Relaxed structures: R-3m BaTiF6(01-12) on Pm-3m BaSnO3(110)

2 cells of BaTiF6(01-12) on 3 of BaSnO3(110), with [2-1-10] along [1-11]; the film is strained by +3.7% and −2.8% in the plane and −0.6% along its normal. The learned potential PET-MAD placed the film on the substrate, for up to three pairs of terminations. DFT then relaxed up to 6 Å on each side of the interface, with the rest of the substrate held and the rest of the film rigid, and the same atoms of each slab alone.

The interface (33 Ba, 72 F, 63 O, 21 Sn and 12 Ti atoms), relaxed in r2SCAN+rVV10:
201
Lattice="4.1233 5.8312 0 -8.2465 5.8312 0 0 0 53.76" pbc="T T F"
O -6.184 4.471 7.175
O -2.061 4.47 7.175
O 2.063 4.471 7.175
Ba -4.122 5.684 8.184
Ba 0.001 5.684 8.184
Ba -4.122 11.515 8.184
O 0.001 2.621 8.327
O -4.122 8.452 8.327
O 0.001 8.452 8.327
Sn -2.06 2.974 8.424
Sn 2.063 2.974 8.424
Sn -2.06 8.805 8.424
O -6.185 7.136 9.623
O -2.061 7.136 9.623
O 2.062 7.136 9.623
O -2.065 4.23 9.995
O 2.058 4.23 9.995
O -2.065 10.061 9.995
O -0.001 0.017 11.254
Ba -0.002 2.889 11.305
Sn -6.185 5.826 11.258
O -4.124 5.848 11.254
Sn -2.062 5.826 11.258
O -0.001 5.848 11.254
Sn 2.061 5.826 11.258
Ba -4.126 8.72 11.305
Ba -0.003 8.72 11.305
O -2.062 1.458 12.727
O -6.185 4.373 12.727
O -2.062 4.373 12.727
O 2.062 4.373 12.727
O -6.185 7.289 12.727
O -2.062 7.289 12.727
Ba 0 0 14.185
O -4.123 2.916 14.185
Sn -2.062 2.916 14.185
O 0 2.916 14.185
Sn 2.062 2.916 14.185
Ba -4.123 5.831 14.185
Ba 0 5.831 14.185
O -4.123 8.747 14.185
Sn -2.062 8.747 14.185
O -2.062 1.458 15.643
O -6.185 4.373 15.643
O -2.062 4.373 15.643
O 2.062 4.373 15.643
O -6.185 7.289 15.643
O -2.062 7.289 15.643
O 0 0 17.101
Ba -4.123 2.916 17.101
Ba 0 2.916 17.101
Sn -6.185 5.831 17.101
O -4.123 5.831 17.101
Sn -2.062 5.831 17.101
O 0 5.831 17.101
Sn 2.062 5.831 17.101
Ba -4.123 8.747 17.101
O -2.062 1.458 18.559
O -6.185 4.373 18.559
O -2.062 4.373 18.559
O 2.062 4.373 18.559
O -6.185 7.289 18.559
O -2.062 7.289 18.559
Ba 0 0 20.016
O -4.123 2.916 20.016
Sn -2.062 2.916 20.016
O 0 2.916 20.016
Sn 2.062 2.916 20.016
Ba -4.123 5.831 20.016
Ba 0 5.831 20.016
O -4.123 8.747 20.016
Sn -2.062 8.747 20.016
O -2.062 1.458 21.474
O -6.185 4.373 21.474
O -2.062 4.373 21.474
O 2.062 4.373 21.474
O -6.185 7.289 21.474
O -2.062 7.289 21.474
Ba -0.013 2.906 22.924
Sn -6.183 5.83 22.916
O -4.121 5.833 22.924
Sn -2.064 5.839 22.937
Sn 2.062 5.829 22.943
Ba -4.117 8.738 22.929
Ba 0.004 8.739 22.905
O -4.127 11.648 22.922
O 0.002 5.848 22.965
O -2.047 4.35 24.314
O -2.079 10.165 24.279
O -1.989 1.43 24.391
O -6.172 7.224 24.428
O 2.054 4.412 24.466
O -2.143 7.227 24.5
O -0.021 8.553 25.651
O 0.035 2.815 25.804
Sn -2.09 2.901 25.768
Sn -6.186 8.712 25.809
O -4.154 8.726 25.841
Sn -2.049 8.83 25.8
Ba -4.064 5.75 25.913
Ba -4.079 11.625 25.912
Ba -0.07 5.76 25.968
O -6.077 4.439 27.127
O -2.114 4.276 27.157
F 2.093 7.155 27.189
F -6.154 7.26 27.293
O 1.891 4.246 27.445
F -2.054 7.286 27.358
F -4.309 11.284 28.657
F -0.118 8.158 28.873
F -0.758 5.66 28.976
Ti 2.354 4.524 29.093
Ba -1.657 2.994 29.293
F -3.389 6.584 29.346
Ti -1.64 7.236 29.28
Ba -5.918 5.567 29.352
F -4.954 9.014 29.885
F 1.889 6.119 29.981
F -2.316 8.867 29.954
F 0.854 3.877 30.077
F 0.207 1.409 30.671
F -3.92 4.355 30.684
F -1.396 6.845 31.086
F -1.625 4.239 31.837
F -5.75 7.093 31.85
F 0.974 7.992 31.82
F -3.288 10.864 31.81
Ti -3.382 3.901 32.402
Ba 0.693 5.405 32.374
Ti -7.525 6.822 32.393
Ba -3.376 8.242 32.387
F 0.474 2.748 32.983
F -3.649 5.659 33.015
F 3.088 6.532 32.991
F -1.028 9.442 32.962
F -1.344 6.829 33.776
F -5.468 9.744 33.776
F -2.816 3.488 34.113
F -6.939 6.403 34.113
F -0.504 4.655 34.893
F 0.967 6.766 34.888
F -4.627 7.57 34.893
F -3.157 9.681 34.888
Ba -0.763 2.041 35.496
Ba -4.887 4.956 35.496
Ti -0.764 6.415 35.498
Ti -4.888 9.331 35.498
F 1.632 3.142 36.112
F 3.1 5.259 36.103
F -2.491 6.057 36.112
F -1.023 8.174 36.103
F -2.837 3.511 36.884
F -6.96 6.426 36.884
F -0.185 6.001 37.22
F -4.309 8.917 37.22
F -0.526 3.448 37.996
F -4.649 6.363 37.996
F 2.127 7.168 38.001
F -1.996 10.084 38.001
Ti -2.257 3.097 38.605
Ba 1.867 4.554 38.604
Ti -6.38 6.013 38.605
Ba -2.256 7.47 38.604
F -2.516 4.856 39.21
F -6.639 7.772 39.21
F 0.139 8.571 39.219
F -3.984 11.486 39.219
F -0.207 6.024 39.991
F -4.33 8.94 39.991
F -1.678 2.683 40.328
F -5.801 5.599 40.328
F 0.663 3.851 41.128
F 2.13 5.927 41.132
F -3.461 6.767 41.128
F -1.993 8.842 41.132
Ti 0.386 5.603 41.686
Ti -3.737 8.519 41.686
Ba 0.362 1.246 41.822
Ba -3.761 4.162 41.822
F -1.36 5.28 42.291
F 0.099 7.356 42.291
F -5.483 8.196 42.291
F -4.024 10.271 42.291
F -1.717 2.711 43.218
F -5.84 5.627 43.218
F 0.943 5.214 43.449
F -3.181 8.129 43.449
F 0.643 2.602 44.259
F -3.48 5.518 44.259
F 3.31 6.362 44.267
F -0.813 9.278 44.267
Ba -1.16 6.695 44.638
Ba -5.283 9.611 44.638
Ti -1.126 2.302 44.985
Ti -5.249 5.218 44.985
F -1.197 4.108 45.434
F -5.32 7.024 45.434
F 1.277 7.588 45.442
F -2.846 10.503 45.442
F -0.437 1.835 46.562
F -4.561 4.75 46.562

The strained slab of R-3m BaTiF6(01-12) alone (12 Ba, 72 F and 12 Ti atoms), relaxed in r2SCAN+rVV10:
96
Lattice="4.1233 5.8312 0 -8.2465 5.8312 0 0 0 33.6" pbc="T T F"
F 1.541 4.787 7.321
F -2.582 7.702 7.321
F -1.824 5.408 8.447
F -0.169 7.752 8.449
F -5.947 8.323 8.447
F -4.293 10.668 8.449
Ti 2.231 4.296 8.895
Ti -1.892 7.212 8.895
Ba -1.852 2.808 9.226
Ba -5.975 5.724 9.226
F 0.458 4 9.619
F 1.915 6.065 9.621
F -3.666 6.915 9.619
F -2.208 8.981 9.621
F 0.176 1.374 10.393
F -3.947 4.289 10.393
F -1.311 6.8 10.667
F -5.434 9.716 10.667
F -1.655 4.218 11.564
F -5.778 7.134 11.564
F 1.007 7.983 11.564
F -3.116 10.899 11.564
Ba 0.736 5.351 12.039
Ba -3.388 8.267 12.039
Ti -3.406 3.906 12.163
Ti -7.529 6.821 12.163
F 0.443 2.743 12.716
F -3.68 5.658 12.716
F 3.096 6.501 12.716
F -1.027 9.416 12.716
F -1.347 6.83 13.524
F -5.47 9.746 13.524
F -2.818 3.489 13.86
F -6.942 6.405 13.86
F -0.506 4.657 14.641
F 0.964 6.768 14.636
F -4.629 7.572 14.641
F -3.159 9.683 14.636
Ba -0.766 2.043 15.244
Ba -4.889 4.958 15.244
Ti -0.767 6.417 15.246
Ti -4.89 9.332 15.246
F 1.63 3.143 15.86
F 3.098 5.261 15.851
F -2.494 6.059 15.86
F -1.025 8.176 15.851
F -2.84 3.513 16.632
F -6.963 6.428 16.632
F -0.188 6.003 16.968
F -4.311 8.918 16.968
F -0.529 3.45 17.744
F -4.652 6.365 17.744
F 2.124 7.17 17.748
F -1.999 10.085 17.748
Ti -2.26 3.099 18.353
Ba 1.865 4.556 18.352
Ti -6.383 6.015 18.353
Ba -2.259 7.471 18.352
F -2.518 4.858 18.958
F -6.641 7.774 18.958
F 0.137 8.572 18.967
F -3.986 11.488 18.967
F -0.209 6.026 19.739
F -4.332 8.942 19.739
F -1.681 2.685 20.076
F -5.804 5.601 20.076
F 0.66 3.853 20.876
F 2.128 5.929 20.879
F -3.463 6.769 20.876
F -1.995 8.844 20.879
Ti 0.383 5.605 21.434
Ti -3.74 8.521 21.434
Ba 0.359 1.248 21.57
Ba -3.764 4.164 21.57
F -1.362 5.282 22.039
F 0.097 7.357 22.039
F -5.486 8.198 22.039
F -4.027 10.273 22.039
F -1.72 2.713 22.966
F -5.843 5.629 22.966
F 0.94 5.216 23.196
F -3.183 8.131 23.196
F 0.64 2.604 24.007
F -3.483 5.519 24.007
F 3.307 6.364 24.015
F -0.816 9.28 24.015
Ba -1.162 6.697 24.386
Ba -5.285 9.613 24.386
Ti -1.129 2.304 24.733
Ti -5.252 5.219 24.733
F -1.199 4.11 25.182
F -5.322 7.026 25.182
F 1.274 7.589 25.19
F -2.849 10.505 25.19
F -0.44 1.837 26.31
F -4.563 4.752 26.31
